Relaxed structures from a DFT study of Si at the Σ5 (001) twist grain boundary in bcc Mo

They can include metastable forms and reference structures, such as a clean host or a free molecule. Learned potentials proposed many of the starting structures, and made any amorphous part.

A periodic cell (163 Mo and 1 Si atoms), relaxed in r2SCAN with the first 32 atoms held:
164
Lattice="9.9636 0 0 0 9.9636 0 -1.9842 1.9842 26.1971" pbc="T T T"
Mo 8.542 0.077 0
Mo 5.398 1.915 0
Mo 3.56 5.059 0
Mo 0.416 6.897 0
Mo 2.547 2.244 0.391
Mo 6.412 4.729 0.389
Mo 7.529 7.226 0.391
Mo 1.431 9.711 0.389
Mo 3.637 0.346 1.726
Mo 0.344 1.646 1.73
Mo 8.619 5.328 1.726
Mo 5.326 6.629 1.73
Mo 7.367 2.426 1.924
Mo 4.48 3.487 1.946
Mo 1.596 4.55 1.923
Mo 2.384 7.408 1.924
Mo 9.462 8.469 1.946
Mo 6.578 9.532 1.923
Mo 4.986 2.981 24.251
Mo 1.066 5.079 24.274
Mo 3.925 5.868 24.273
Mo 0.004 7.963 24.251
Mo 6.049 10.062 24.274
Mo -1.057 10.85 24.273
Mo 1.845 2.138 24.471
Mo -1.837 3.827 24.467
Mo 6.827 7.12 24.471
Mo 3.145 8.81 24.467
Mo 6.228 4.914 25.808
Mo -1.239 6.03 25.807
Mo 1.246 9.896 25.808
Mo 3.743 11.012 25.807
Mo 8.487 0.506 3.421
Mo 5.455 1.507 3.411
Mo 2.479 2.466 3.401
Mo 9.462 3.498 3.412
Mo 6.478 4.533 3.396
Mo 3.503 5.489 3.414
Mo 0.472 6.489 3.412
Mo 7.466 7.448 3.401
Mo 4.482 8.479 3.406
Mo 1.494 9.515 3.398
Mo 3.481 0.509 4.942
Mo 5.473 6.509 4.939
Mo 0.488 1.525 4.957
Mo 7.464 2.513 4.987
Mo 4.478 3.508 4.998
Mo 1.489 4.505 4.995
Mo 8.462 5.491 4.955
Mo 2.48 7.495 4.989
Mo 9.463 8.489 5.005
Mo 6.48 9.487 4.999
Mo 5.469 1.525 6.537
Mo 2.478 2.526 6.546
Mo 6.464 4.516 6.537
Mo 3.479 5.514 6.538
Mo 0.489 6.508 6.546
Mo 4.482 8.501 6.537
Mo 1.484 9.504 6.547
Mo 8.464 0.524 6.566
Mo 9.455 3.515 6.558
Mo 7.47 7.498 6.556
Mo 0.5 1.54 8.114
Mo 7.46 2.532 8.115
Mo 4.46 3.537 8.129
Mo 8.432 5.51 8.122
Mo 5.473 6.521 8.085
Mo 2.496 7.504 8.113
Mo 3.466 10.508 8.093
Mo 1.471 4.531 8.159
Mo -0.494 8.5 8.163
Mo 6.473 9.515 8.154
Mo 5.464 1.55 9.625
Mo 2.506 2.613 9.723
Mo -0.493 3.521 9.702
Mo 6.385 4.509 9.688
Mo 3.445 5.528 9.68
Mo 0.488 6.511 9.663
Mo 7.491 7.578 9.712
Mo 4.503 8.54 9.658
Mo 1.485 9.515 9.689
Mo 8.458 10.464 9.726
Mo 5.514 6.589 11.098
Mo 0.512 1.552 11.156
Mo 7.512 2.569 11.183
Mo 8.321 5.418 11.162
Mo 2.644 7.598 11.195
Mo 3.429 10.508 11.164
Mo 1.272 4.733 11.419
Mo -0.259 8.282 11.397
Mo 6.229 9.695 11.456
Si 4.977 2.783 11.913
Mo 3.744 5.067 12.466
Mo 8.555 10.178 12.65
Mo 2.487 2.768 12.683
Mo 7.449 7.738 12.693
Mo 6.347 4.872 13.08
Mo -0.337 2.993 13.168
Mo 4.665 7.882 13.187
Mo 1.326 9.987 13.184
Mo 1.83 6.938 13.428
Mo -0.793 5.892 13.47
Mo 6.841 1.957 13.572
Mo 4.204 10.781 13.562
Mo 1.108 4.829 14.833
Mo -0.095 8.04 14.806
Mo 4.878 3.035 14.861
Mo 4.017 5.954 14.925
Mo 6.13 9.753 14.866
Mo 1.96 1.874 15.011
Mo 7.98 3.945 15.03
Mo 6.915 6.831 15.016
Mo 2.985 8.889 14.999
Mo -0.92 10.984 15.04
Mo 6.958 1.941 16.526
Mo 0.003 2.966 16.511
Mo 2.988 3.937 16.482
Mo 5.981 4.914 16.498
Mo -0.961 5.934 16.497
Mo 1.965 6.918 16.486
Mo 4.97 7.914 16.496
Mo 7.985 8.909 16.504
Mo 1.013 9.896 16.508
Mo 4.026 10.902 16.52
Mo 4.98 2.95 18.044
Mo 1.014 4.942 18.047
Mo -0.001 7.93 18.039
Mo 2.002 1.947 18.089
Mo 7.979 3.946 18.099
Mo 3.993 5.935 18.062
Mo 6.978 6.928 18.087
Mo 2.996 8.92 18.082
Mo 5.995 9.915 18.053
Mo -0.983 10.921 18.092
Mo 6.977 1.962 19.647
Mo 2.995 3.949 19.638
Mo -0.991 5.947 19.648
Mo 1.997 6.941 19.636
Mo 4.986 7.937 19.645
Mo 7.978 8.931 19.645
Mo 0.005 2.958 19.651
Mo 5.986 4.947 19.652
Mo 1.009 9.926 19.653
Mo 3.993 10.926 19.651
Mo 1.99 1.969 21.247
Mo 4.986 2.964 21.195
Mo 1.003 4.96 21.202
Mo 3.991 5.949 21.203
Mo 6.97 6.95 21.248
Mo 0.006 7.944 21.193
Mo 3.006 8.938 21.246
Mo 5.985 9.942 21.202
Mo -0.99 10.93 21.212
Mo 7.987 3.958 21.25
Mo 6.976 1.997 22.78
Mo 0.005 2.972 22.789
Mo 2.997 3.948 22.783
Mo 6.021 4.97 22.801
Mo -1.029 5.956 22.797
Mo 1.995 6.978 22.778
Mo 4.986 7.953 22.786
Mo 7.978 8.93 22.785
Mo 1.041 9.95 22.799
Mo 3.954 10.937 22.797

A periodic cell (163 Mo and 1 Si atoms), relaxed in r2SCAN with the first 32 atoms held:
164
Lattice="9.9636 0 0 0 9.9636 0 -1.9842 1.9842 26.1971" pbc="T T T"
Mo 8.542 0.077 0
Mo 5.398 1.915 0
Mo 3.56 5.059 0
Mo 0.416 6.897 0
Mo 2.547 2.244 0.391
Mo 6.412 4.729 0.389
Mo 7.529 7.226 0.391
Mo 1.431 9.711 0.389
Mo 3.637 0.346 1.726
Mo 0.344 1.646 1.73
Mo 8.619 5.328 1.726
Mo 5.326 6.629 1.73
Mo 7.367 2.426 1.924
Mo 4.48 3.487 1.946
Mo 1.596 4.55 1.923
Mo 2.384 7.408 1.924
Mo 9.462 8.469 1.946
Mo 6.578 9.532 1.923
Mo 4.986 2.981 24.251
Mo 1.066 5.079 24.274
Mo 3.925 5.868 24.273
Mo 0.004 7.963 24.251
Mo 6.049 10.062 24.274
Mo -1.057 10.85 24.273
Mo 1.845 2.138 24.471
Mo -1.837 3.827 24.467
Mo 6.827 7.12 24.471
Mo 3.145 8.81 24.467
Mo 6.228 4.914 25.808
Mo -1.239 6.03 25.807
Mo 1.246 9.896 25.808
Mo 3.743 11.012 25.807
Mo 8.486 0.5 3.42
Mo 5.455 1.504 3.412
Mo 2.481 2.461 3.4
Mo 9.461 3.493 3.411
Mo 6.476 4.528 3.396
Mo 3.503 5.484 3.419
Mo 0.472 6.486 3.415
Mo 7.463 7.442 3.403
Mo 4.48 8.474 3.406
Mo 1.495 9.51 3.394
Mo 3.482 0.501 4.942
Mo 0.489 1.518 4.947
Mo 5.473 6.498 4.947
Mo 7.464 2.504 4.985
Mo 4.48 3.501 5.001
Mo 1.494 4.498 4.995
Mo 8.466 5.483 4.95
Mo 2.482 7.485 4.99
Mo 9.461 8.481 5.007
Mo 6.476 9.478 4.998
Mo 5.468 1.515 6.546
Mo 2.481 2.517 6.55
Mo 6.467 4.504 6.542
Mo 4.48 8.486 6.535
Mo 1.481 9.488 6.537
Mo 8.463 0.511 6.567
Mo 9.46 3.505 6.55
Mo 3.484 5.496 6.563
Mo 0.488 6.496 6.553
Mo 7.467 7.489 6.557
Mo 0.48 1.522 8.095
Mo 7.47 2.51 8.112
Mo 8.457 5.505 8.108
Mo 5.476 6.498 8.104
Mo 2.488 7.498 8.124
Mo 3.465 10.497 8.082
Mo 4.48 3.509 8.154
Mo 1.485 4.521 8.159
Mo -0.505 8.479 8.174
Mo 6.465 9.496 8.163
Mo 4.486 8.524 9.628
Mo 5.466 1.53 9.666
Mo 2.484 2.573 9.697
Mo -0.494 3.512 9.688
Mo 6.447 4.514 9.677
Mo 3.468 5.495 9.725
Mo 0.498 6.504 9.681
Mo 7.469 7.544 9.718
Mo 1.458 9.5 9.668
Mo 8.433 10.43 9.733
Mo 0.478 1.528 11.143
Mo 3.338 10.492 11.123
Mo 7.552 2.578 11.174
Mo 8.356 5.43 11.18
Mo 5.468 6.537 11.158
Mo 2.688 7.662 11.235
Mo 4.653 3.35 11.378
Mo 1.341 4.704 11.397
Mo -0.249 8.285 11.422
Mo 6.132 9.656 11.478
Mo 8.472 10.188 12.648
Mo 2.427 2.789 12.708
Mo 3.6 5.259 12.705
Mo 7.418 7.725 12.678
Mo -0.401 3.022 13.118
Mo 6.4 4.919 13.139
Mo 1.267 10.012 13.193
Si 4.86 7.814 13.405
Mo 4.198 10.797 13.442
Mo 6.724 2.026 13.476
Mo -0.749 5.913 13.48
Mo 1.817 7.007 13.49
Mo 4.83 3.078 14.804
Mo 1.137 4.824 14.825
Mo -0.099 8.071 14.821
Mo 6.132 9.755 14.816
Mo 1.948 1.862 15.009
Mo 7.972 3.942 15.029
Mo 6.955 6.831 15.04
Mo 3.018 8.915 14.956
Mo -0.943 11.01 15.004
Mo 4.048 5.964 15.091
Mo 6.943 1.944 16.485
Mo 0.003 2.972 16.499
Mo 2.992 3.94 16.512
Mo 6.004 4.911 16.527
Mo -0.949 5.949 16.5
Mo 1.972 6.945 16.5
Mo 5.001 7.94 16.512
Mo 7.991 8.935 16.499
Mo 1.01 9.915 16.51
Mo 4.029 10.913 16.485
Mo 4.981 2.95 18.037
Mo 1.018 4.95 18.048
Mo 0.001 7.946 18.042
Mo 5.994 9.929 18.042
Mo 1.999 1.951 18.088
Mo 7.983 3.952 18.099
Mo 3.995 5.944 18.099
Mo 6.99 6.937 18.102
Mo 2.998 8.936 18.073
Mo -0.989 10.934 18.078
Mo 6.979 1.965 19.635
Mo 0.006 2.964 19.647
Mo 2.997 3.956 19.642
Mo -0.988 5.954 19.646
Mo 1.998 6.954 19.637
Mo 4.99 7.946 19.642
Mo 7.982 8.94 19.639
Mo 3.994 10.932 19.641
Mo 5.989 4.949 19.657
Mo 1.01 9.938 19.652
Mo 1.991 1.973 21.249
Mo 4.989 2.966 21.192
Mo 1.005 4.966 21.204
Mo 3.992 5.954 21.211
Mo 0.006 7.952 21.195
Mo 3.006 8.944 21.244
Mo 5.985 9.948 21.2
Mo -0.99 10.937 21.207
Mo 7.989 3.963 21.253
Mo 6.971 6.956 21.251
Mo 6.977 1.999 22.778
Mo 0.005 2.976 22.787
Mo 2.997 3.95 22.783
Mo 6.024 4.972 22.801
Mo -1.027 5.96 22.797
Mo 1.996 6.982 22.778
Mo 4.987 7.957 22.786
Mo 7.979 8.933 22.783
Mo 1.04 9.954 22.799
Mo 3.955 10.939 22.795

A periodic cell (164 Mo and 1 Si atoms), relaxed in r2SCAN with the first 32 atoms held:
165
Lattice="9.9636 0 0 0 9.9636 0 -1.9842 1.9842 26.1971" pbc="T T T"
Mo 8.542 0.077 0
Mo 5.398 1.915 0
Mo 3.56 5.059 0
Mo 0.416 6.897 0
Mo 2.547 2.244 0.391
Mo 6.412 4.729 0.389
Mo 7.529 7.226 0.391
Mo 1.431 9.711 0.389
Mo 3.637 0.346 1.726
Mo 0.344 1.646 1.73
Mo 8.619 5.328 1.726
Mo 5.326 6.629 1.73
Mo 7.367 2.426 1.924
Mo 4.48 3.487 1.946
Mo 1.596 4.55 1.923
Mo 2.384 7.408 1.924
Mo 9.462 8.469 1.946
Mo 6.578 9.532 1.923
Mo 4.986 2.981 24.251
Mo 1.066 5.079 24.274
Mo 3.925 5.868 24.273
Mo 0.004 7.963 24.251
Mo 6.049 10.062 24.274
Mo -1.057 10.85 24.273
Mo 1.845 2.138 24.471
Mo -1.837 3.827 24.467
Mo 6.827 7.12 24.471
Mo 3.145 8.81 24.467
Mo 6.228 4.914 25.808
Mo -1.239 6.03 25.807
Mo 1.246 9.896 25.808
Mo 3.743 11.012 25.807
Mo 8.475 0.499 3.412
Mo 5.447 1.502 3.402
Mo 2.471 2.46 3.386
Mo 9.45 3.49 3.398
Mo 6.466 4.53 3.389
Mo 3.497 5.482 3.408
Mo 0.461 6.482 3.4
Mo 7.452 7.441 3.393
Mo 4.472 8.474 3.396
Mo 1.482 9.512 3.382
Mo 3.464 0.499 4.916
Mo 0.468 1.518 4.926
Mo 8.442 5.481 4.93
Mo 5.454 6.497 4.934
Mo 7.444 2.502 4.973
Mo 4.461 3.497 4.983
Mo 1.471 4.498 4.971
Mo 2.462 7.484 4.957
Mo 9.434 8.477 4.986
Mo 6.455 9.478 4.985
Mo 8.426 0.506 6.547
Mo 5.441 1.515 6.527
Mo 2.454 2.512 6.517
Mo 9.425 3.5 6.524
Mo 6.442 4.505 6.526
Mo 3.459 5.494 6.532
Mo 0.455 6.491 6.516
Mo 7.434 7.491 6.543
Mo 4.453 8.486 6.522
Mo 1.451 9.487 6.5
Mo 2.446 7.495 8.036
Mo 3.436 10.49 8.034
Mo 0.442 1.522 8.062
Mo 7.435 2.503 8.092
Mo 4.453 3.507 8.123
Mo 1.439 4.518 8.11
Mo 8.403 5.497 8.079
Mo 5.431 6.506 8.087
Mo -0.561 8.48 8.134
Mo 6.422 9.494 8.152
Mo 5.435 1.53 9.634
Mo 2.427 2.618 9.638
Mo 0.404 6.469 9.598
Mo 4.421 8.51 9.633
Mo 1.392 9.514 9.583
Mo -0.539 3.501 9.659
Mo 6.423 4.521 9.663
Mo 3.452 5.452 9.666
Mo 7.417 7.548 9.72
Mo 8.393 10.432 9.715
Mo 2.373 7.436 10.956
Mo 3.276 10.644 10.981
Mo 0.443 1.532 11.113
Mo 7.518 2.567 11.152
Mo 8.325 5.413 11.171
Mo 5.43 6.535 11.161
Mo 4.665 3.343 11.374
Mo 1.262 4.665 11.397
Mo -0.273 8.315 11.389
Mo 6.095 9.649 11.479
Si 3.573 8.821 12.455
Mo 7.543 7.744 12.638
Mo 2.438 2.79 12.693
Mo 3.574 5.233 12.674
Mo 8.489 10.226 12.654
Mo -0.367 3 13.135
Mo 6.468 4.896 13.089
Mo 1.286 10.021 13.219
Mo 6.771 2.054 13.503
Mo -0.677 5.91 13.48
Mo 1.893 7.047 13.486
Mo 4.243 10.918 13.54
Mo 5.205 7.651 13.664
Mo 4.878 3.112 14.84
Mo 1.187 4.819 14.818
Mo -0.038 8.075 14.837
Mo 6.19 9.831 14.913
Mo 1.985 1.869 15.036
Mo -0.888 11.021 15.024
Mo 8.028 3.959 15.052
Mo 4.074 5.927 15.133
Mo 7.103 6.832 15.119
Mo 3.081 8.927 15.051
Mo 6.992 1.958 16.518
Mo 0.048 2.971 16.519
Mo 3.032 3.942 16.547
Mo -0.875 5.946 16.535
Mo 2.022 6.949 16.524
Mo 8.049 8.937 16.546
Mo 1.055 9.922 16.541
Mo 4.076 10.924 16.537
Mo 6.059 4.921 16.569
Mo 5.057 7.944 16.623
Mo 2.035 1.96 18.112
Mo 5.016 2.956 18.071
Mo 8.022 3.952 18.123
Mo 1.052 4.955 18.067
Mo 4.033 5.952 18.134
Mo 7.029 6.94 18.142
Mo 0.045 7.952 18.072
Mo 3.039 8.941 18.12
Mo 6.04 9.939 18.089
Mo -0.945 10.94 18.101
Mo 7.01 1.972 19.665
Mo 0.036 2.968 19.663
Mo 3.026 3.957 19.672
Mo 6.022 4.955 19.686
Mo -0.951 5.955 19.677
Mo 2.03 6.957 19.661
Mo 5.019 7.952 19.699
Mo 8.014 8.942 19.67
Mo 1.038 9.942 19.678
Mo 4.024 10.937 19.673
Mo 5.01 2.971 21.212
Mo 1.024 4.969 21.216
Mo 4.012 5.955 21.233
Mo 0.028 7.955 21.213
Mo 6.008 9.953 21.222
Mo -0.966 10.938 21.221
Mo 2.01 1.978 21.264
Mo 8.011 3.963 21.267
Mo 6.994 6.956 21.273
Mo 3.025 8.949 21.269
Mo 6.989 2.002 22.793
Mo 0.016 2.977 22.798
Mo 3.007 3.95 22.798
Mo 6.036 4.974 22.815
Mo -1.015 5.959 22.81
Mo 2.006 6.983 22.791
Mo 4.997 7.96 22.808
Mo 7.99 8.934 22.797
Mo 1.052 9.956 22.813
Mo 3.965 10.943 22.808

A slab (163 Mo and 1 Si atoms), relaxed in r2SCAN with the first 32 atoms held:
164
Lattice="9.9636 0 0 0 9.9636 0 0 0 38.3" pbc="T T F"
Mo 6.091 0.108 15.738
Mo 8.925 0.887 15.743
Mo 5.013 2.987 15.703
Mo 1.109 5.09 15.738
Mo 3.943 5.869 15.743
Mo 0.031 7.969 15.703
Mo 1.841 2.189 15.95
Mo 8.189 3.787 15.952
Mo 6.823 7.171 15.95
Mo 3.207 8.769 15.952
Mo 3.747 1.057 17.239
Mo 6.282 4.921 17.241
Mo 8.729 6.039 17.239
Mo 1.3 9.903 17.241
Mo 6.525 2.136 17.725
Mo 3.495 3.86 17.706
Mo 1.543 7.118 17.725
Mo 8.477 8.842 17.706
Mo 9.441 1.721 18.032
Mo 0.591 4.265 18.031
Mo 4.458 6.703 18.032
Mo 5.572 9.247 18.031
Mo 1.653 2.368 19.405
Mo 8.374 3.621 19.4
Mo 6.635 7.35 19.405
Mo 3.392 8.603 19.4
Mo 7.506 0.505 19.589
Mo 4.61 1.551 19.585
Mo 5.417 4.436 19.588
Mo 2.524 5.487 19.589
Mo 9.592 6.533 19.585
Mo 0.435 9.418 19.588
Mo 8.78 1.11 6.5
Mo 2.245 1.885 6.504
Mo 4.793 3.1 6.502
Mo 8.226 3.881 6.504
Mo 0.806 5.091 6.501
Mo 4.243 5.868 6.501
Mo 6.786 7.079 6.504
Mo 0.256 7.859 6.502
Mo 2.803 9.075 6.504
Mo 6.233 9.85 6.5
Mo 1.017 0.008 7.944
Mo 4.032 0.988 7.944
Mo 6.993 2 7.941
Mo 0.048 2.98 7.94
Mo 3.008 3.991 7.943
Mo 6.025 4.975 7.946
Mo 8.987 5.985 7.946
Mo 2.041 6.968 7.943
Mo 5.001 7.979 7.94
Mo 8.019 8.96 7.941
Mo 6.013 0.001 9.538
Mo 8.999 0.994 9.538
Mo 2.028 1.992 9.55
Mo 5.011 2.988 9.534
Mo 8.007 3.983 9.549
Mo 1.026 4.986 9.538
Mo 4.023 5.973 9.538
Mo 7.005 6.976 9.549
Mo 0.037 7.971 9.534
Mo 3.021 8.967 9.55
Mo 4.015 0.997 11.11
Mo 7.005 1.995 11.098
Mo 0.034 2.989 11.098
Mo 3.024 3.982 11.099
Mo 6.017 4.98 11.109
Mo 8.995 5.979 11.109
Mo 2.025 6.977 11.099
Mo 5.015 7.971 11.098
Mo 8.008 8.965 11.098
Mo 1.034 9.963 11.11
Mo 6.013 0.007 12.674
Mo 9 0.988 12.675
Mo 2.018 1.996 12.721
Mo 5.014 2.99 12.665
Mo 8.016 3.981 12.721
Mo 1.026 4.992 12.673
Mo 4.023 5.967 12.674
Mo 6.996 6.978 12.721
Mo 0.035 7.969 12.665
Mo 3.032 8.963 12.721
Mo 7.006 2.013 14.229
Mo 0.034 2.988 14.222
Mo 3.026 3.965 14.229
Mo 2.024 6.994 14.23
Mo 5.016 7.972 14.222
Mo 8.007 8.947 14.229
Mo 1.072 0.007 14.261
Mo 3.976 0.988 14.26
Mo 6.051 4.991 14.26
Mo 8.961 5.968 14.259
Mo 2.523 0.504 21.053
Mo 9.502 1.536 21.056
Mo 6.527 2.492 21.065
Mo 3.501 3.495 21.065
Mo 0.53 4.454 21.055
Mo 7.505 5.485 21.05
Mo 4.519 6.517 21.054
Mo 1.545 7.475 21.064
Mo 8.482 8.478 21.064
Mo 5.51 9.436 21.054
Mo 1.53 2.487 22.625
Mo 8.502 3.501 22.622
Mo 6.512 7.469 22.619
Mo 3.519 8.484 22.622
Mo 7.506 0.504 22.658
Mo 4.519 1.501 22.658
Mo 5.51 4.489 22.658
Mo 2.523 5.485 22.659
Mo 9.501 6.481 22.659
Mo 0.529 9.472 22.659
Mo 2.523 0.502 24.197
Mo 9.499 1.505 24.197
Mo 6.514 2.497 24.194
Mo 3.519 3.49 24.203
Mo 0.533 4.488 24.197
Mo 7.506 5.484 24.195
Mo 4.517 6.485 24.195
Mo 1.532 7.478 24.193
Mo 8.502 8.473 24.201
Mo 5.513 9.47 24.194
Mo 7.505 0.506 25.802
Mo 4.524 1.503 25.802
Mo 1.531 2.495 25.804
Mo 8.501 3.488 25.796
Mo 5.514 4.487 25.8
Mo 2.521 5.487 25.805
Mo 9.506 6.482 25.801
Mo 6.512 7.477 25.771
Mo 3.518 8.473 25.793
Mo 0.534 9.47 25.803
Mo 2.523 0.494 27.348
Mo 9.491 1.502 27.346
Mo 6.512 2.495 27.32
Mo 3.532 3.49 27.35
Mo 0.535 4.498 27.346
Mo 7.518 5.478 27.341
Mo 4.512 6.47 27.34
Mo 1.53 7.478 27.319
Mo 8.51 8.485 27.343
Mo 5.503 9.477 27.338
Mo 6.512 7.476 28.888
Mo 7.482 0.515 28.966
Mo 4.513 1.522 28.984
Mo 1.53 2.494 28.957
Mo 8.512 3.472 28.983
Mo 5.541 4.477 28.968
Mo 2.504 5.478 28.984
Mo 9.513 6.508 28.967
Mo 3.512 8.449 28.965
Mo 0.555 9.476 28.983
Mo 6.514 2.495 30.319
Mo 1.531 7.479 30.318
Mo 2.616 0.547 30.411
Mo 9.544 1.409 30.409
Mo 3.479 3.582 30.411
Mo 0.442 4.444 30.409
Mo 7.526 5.612 30.415
Mo 4.644 6.464 30.416
Mo 8.377 8.495 30.419
Mo 5.495 9.345 30.414
Si 1.529 2.496 31.611
Mo 6.51 7.48 31.792

A slab (164 Mo and 1 Si atoms), relaxed in r2SCAN with the first 32 atoms held:
165
Lattice="9.9636 0 0 0 9.9636 0 0 0 38.3" pbc="T T F"
Mo 6.091 0.108 15.738
Mo 8.925 0.887 15.743
Mo 5.013 2.987 15.703
Mo 1.109 5.09 15.738
Mo 3.943 5.869 15.743
Mo 0.031 7.969 15.703
Mo 1.841 2.189 15.95
Mo 8.189 3.787 15.952
Mo 6.823 7.171 15.95
Mo 3.207 8.769 15.952
Mo 3.747 1.057 17.239
Mo 6.282 4.921 17.241
Mo 8.729 6.039 17.239
Mo 1.3 9.903 17.241
Mo 6.525 2.136 17.725
Mo 3.495 3.86 17.706
Mo 1.543 7.118 17.725
Mo 8.477 8.842 17.706
Mo 9.441 1.721 18.032
Mo 0.591 4.265 18.031
Mo 4.458 6.703 18.032
Mo 5.572 9.247 18.031
Mo 1.653 2.368 19.405
Mo 8.374 3.621 19.4
Mo 6.635 7.35 19.405
Mo 3.392 8.603 19.4
Mo 7.506 0.505 19.589
Mo 4.61 1.551 19.585
Mo 5.417 4.436 19.588
Mo 2.524 5.487 19.589
Mo 9.592 6.533 19.585
Mo 0.435 9.418 19.588
Mo 8.78 1.109 6.499
Mo 2.247 1.885 6.503
Mo 4.793 3.1 6.501
Mo 8.227 3.88 6.503
Mo 0.806 5.091 6.5
Mo 4.243 5.867 6.5
Mo 6.786 7.078 6.503
Mo 0.257 7.858 6.5
Mo 2.803 9.075 6.503
Mo 6.234 9.849 6.499
Mo 1.017 0.008 7.944
Mo 4.033 0.987 7.944
Mo 6.994 1.999 7.941
Mo 0.048 2.98 7.939
Mo 3.008 3.991 7.943
Mo 6.026 4.974 7.945
Mo 8.988 5.984 7.945
Mo 2.042 6.968 7.942
Mo 5.002 7.979 7.939
Mo 8.02 8.959 7.941
Mo 6.014 0.001 9.537
Mo 8.999 0.994 9.537
Mo 2.029 1.992 9.549
Mo 5.012 2.988 9.533
Mo 8.008 3.983 9.548
Mo 1.026 4.986 9.537
Mo 4.024 5.973 9.537
Mo 7.006 6.976 9.548
Mo 0.038 7.971 9.533
Mo 3.021 8.967 9.549
Mo 4.016 0.996 11.11
Mo 7.005 1.994 11.098
Mo 0.035 2.988 11.097
Mo 3.024 3.982 11.099
Mo 6.018 4.98 11.108
Mo 8.996 5.979 11.108
Mo 2.026 6.977 11.098
Mo 5.015 7.97 11.097
Mo 8.008 8.964 11.098
Mo 1.034 9.962 11.11
Mo 6.013 0.007 12.674
Mo 9 0.988 12.674
Mo 2.018 1.996 12.72
Mo 5.014 2.99 12.665
Mo 8.017 3.981 12.72
Mo 1.026 4.992 12.672
Mo 4.023 5.967 12.673
Mo 6.997 6.978 12.72
Mo 0.035 7.969 12.665
Mo 3.032 8.962 12.72
Mo 7.007 2.013 14.229
Mo 0.034 2.987 14.222
Mo 3.026 3.965 14.229
Mo 2.024 6.994 14.229
Mo 5.016 7.972 14.222
Mo 8.007 8.947 14.228
Mo 1.073 0.006 14.261
Mo 3.977 0.988 14.26
Mo 6.051 4.99 14.26
Mo 8.961 5.968 14.259
Mo 2.521 0.505 21.052
Mo 9.5 1.537 21.055
Mo 6.527 2.495 21.067
Mo 3.5 3.497 21.064
Mo 0.528 4.456 21.055
Mo 7.505 5.487 21.052
Mo 4.519 6.52 21.055
Mo 1.544 7.476 21.067
Mo 8.482 8.479 21.065
Mo 5.509 9.438 21.054
Mo 1.527 2.49 22.62
Mo 8.499 3.504 22.621
Mo 6.509 7.471 22.622
Mo 3.517 8.486 22.62
Mo 7.504 0.506 22.656
Mo 4.516 1.503 22.658
Mo 5.509 4.491 22.654
Mo 2.52 5.489 22.658
Mo 9.499 6.485 22.657
Mo 0.527 9.473 22.659
Mo 2.52 0.505 24.201
Mo 9.497 1.508 24.196
Mo 6.511 2.5 24.195
Mo 3.517 3.496 24.2
Mo 0.529 4.492 24.197
Mo 7.502 5.487 24.199
Mo 4.513 6.491 24.197
Mo 1.529 7.482 24.2
Mo 8.5 8.474 24.204
Mo 5.512 9.473 24.194
Mo 7.503 0.508 25.799
Mo 4.52 1.504 25.801
Mo 1.528 2.502 25.78
Mo 8.496 3.494 25.796
Mo 5.506 4.49 25.797
Mo 2.518 5.494 25.803
Mo 9.499 6.491 25.801
Mo 6.506 7.483 25.785
Mo 3.512 8.477 25.794
Mo 0.53 9.476 25.808
Mo 9.487 1.501 27.34
Mo 6.515 2.509 27.314
Mo 3.528 3.494 27.336
Mo 0.526 4.503 27.344
Mo 4.511 6.478 27.349
Mo 1.515 7.479 27.332
Mo 8.511 8.474 27.348
Mo 5.524 9.493 27.339
Mo 2.517 0.508 27.361
Mo 7.503 5.48 27.351
Mo 1.516 2.506 28.895
Mo 6.512 7.483 28.902
Mo 3.519 8.461 28.937
Mo 7.499 0.532 28.96
Mo 4.51 1.533 28.968
Mo 8.498 3.484 28.997
Mo 5.531 4.48 28.967
Mo 2.498 5.48 28.968
Mo 9.476 6.498 28.984
Mo 0.556 9.47 28.991
Mo 6.492 2.478 30.317
Mo 9.637 1.521 30.416
Mo 3.405 3.502 30.407
Mo 0.512 4.413 30.417
Mo 7.494 5.617 30.434
Mo 4.581 6.481 30.448
Mo 1.586 7.482 30.388
Mo 8.38 8.454 30.422
Mo 5.54 9.429 30.432
Mo 2.542 0.581 30.507
Si 3.547 8.481 31.661
Mo 1.541 2.509 31.801
Mo 6.441 7.531 31.815
